Relaxed structures: I-42d ZnSnSb2(110) on F-43m InAs(110)

1 cell of ZnSnSb2(110) on 2 of InAs(110), with [1-1-1] along [1-1-2]; the film is strained by −3.2% and −3.5% in the plane and +2.6% along its normal. The learned potential PET-MAD placed the film on the substrate, for up to three pairs of terminations. DFT then relaxed up to 6 Å on each side of the interface, with the rest of the substrate held and the rest of the film rigid, and the same atoms of each slab alone.

The interface (22 As, 22 In, 20 Sb, 10 Sn and 10 Zn atoms), relaxed in r2SCAN+rVV10:
84
Lattice="4.3047 6.0877 0 -4.3047 6.0877 0 0 0 60.48" pbc="T T F"
As -2.147 7.81 7.861
As 2.158 7.81 7.861
In 0.003 0.433 8.594
In 0.003 6.521 8.594
In -2.143 3.034 10.173
In -2.143 9.122 10.173
As 0.009 4.554 10.295
As 0.009 10.642 10.295
In 0.003 0.021 12.447
In 0.003 6.109 12.447
As -2.148 7.641 12.388
As 2.156 7.641 12.388
In -2.152 3.044 14.564
In 2.152 3.044 14.564
As 0 4.566 14.564
As 0 10.653 14.564
In 0 0 16.717
In 0 6.088 16.717
As -2.152 7.61 16.717
As 2.152 7.61 16.717
In -2.152 3.044 18.869
In 2.152 3.044 18.869
As 0 4.566 18.869
As 0 10.653 18.869
In 0 0 21.021
In 0 6.088 21.021
As -2.152 7.61 21.021
As 2.152 7.61 21.021
In -2.152 3.044 23.174
In 2.152 3.044 23.174
As 0 4.566 23.174
As 0 10.653 23.174
In 0 0.008 25.309
In -0.006 6.097 25.308
As -2.155 7.62 25.323
As 2.149 7.617 25.328
As 0.007 4.577 27.444
As -0.018 10.659 27.446
In 2.142 3.03 27.491
In -2.154 3.082 27.459
In -4.244 6.126 29.559
In -0.071 6.066 29.603
As 2.135 7.566 29.572
As -2.144 7.661 29.664
Zn -2.254 8.905 31.73
Sn 2.203 8.969 31.792
Sb -0.148 10.471 31.769
Sb 0.12 4.514 31.908
Sb -2.04 7.493 33.928
Zn -0.016 5.89 34.088
Sn -0.001 11.991 34.12
Sb 2.022 7.487 34.174
Sb -0.123 4.449 36.237
Sn -2.172 8.925 36.337
Zn 2.147 8.949 36.335
Sb 0.099 10.517 36.491
Sb 2.259 7.488 38.497
Sn -0.012 5.9 38.624
Zn -0.01 12.002 38.624
Sb -2.281 7.489 38.746
Sb -0.127 10.532 40.782
Sn 2.142 8.941 40.902
Zn -2.164 8.961 40.903
Sb 0.105 4.444 41.028
Sb -2.046 7.488 43.06
Zn -0.01 5.915 43.187
Sn -0.012 11.987 43.187
Sb 2.024 7.489 43.309
Sb -0.127 4.445 45.345
Sn -2.163 8.941 45.465
Zn 2.141 8.961 45.466
Sb 0.105 10.532 45.591
Sb 2.259 7.488 47.623
Sn -0.012 5.9 47.75
Zn -0.01 12.002 47.75
Sb -2.279 7.502 47.906
Sb -0.183 10.49 49.854
Sn 2.131 8.952 50.038
Sb 0.13 4.423 50.124
Zn -2.17 8.823 50.217
Sn 0.044 0.246 51.827
Zn -0.096 6.401 51.774
Sb 2.05 7.699 52.57
Sb -2.093 7.761 52.639

The strained slab of I-42d ZnSnSb2(110) alone (20 Sb, 10 Sn and 10 Zn atoms), relaxed in r2SCAN+rVV10:
40
Lattice="4.3047 6.0877 0 -4.3047 6.0877 0 0 0 34.56" pbc="T T F"
Sb 0.078 4.735 6.662
Sb -0.086 10.786 6.773
Sn -2.084 3.339 7.513
Zn 2.084 3.397 7.561
Zn -0.051 5.769 9.108
Sb -2.023 7.497 9.205
Sn -0.028 12.034 9.294
Sb 1.942 7.459 9.467
Sb -0.112 4.463 11.415
Sn -2.156 8.939 11.593
Zn 2.134 8.99 11.608
Sb 0.093 10.566 11.687
Sb 2.258 7.487 13.726
Sn -0.012 5.899 13.853
Zn -0.01 12.001 13.853
Sb -2.281 7.488 13.975
Sb -0.128 10.531 16.011
Sn 2.142 8.94 16.132
Zn -2.164 8.96 16.132
Sb 0.104 4.443 16.257
Sb -2.046 7.487 18.289
Zn -0.01 5.914 18.416
Sn -0.012 11.986 18.416
Sb 2.024 7.488 18.538
Sb -0.128 4.444 20.574
Sn -2.163 8.94 20.695
Zn 2.141 8.96 20.695
Sb 0.104 10.531 20.82
Sb 2.258 7.487 22.852
Sn -0.012 5.899 22.979
Zn -0.01 12.001 22.979
Sb -2.279 7.501 23.135
Sb -0.183 10.489 25.083
Sn 2.13 8.951 25.268
Sb 0.13 4.422 25.353
Zn -2.17 8.822 25.446
Zn -0.096 6.4 27.003
Sn 0.044 0.245 27.056
Sb 2.05 7.698 27.799
Sb -2.094 7.76 27.868
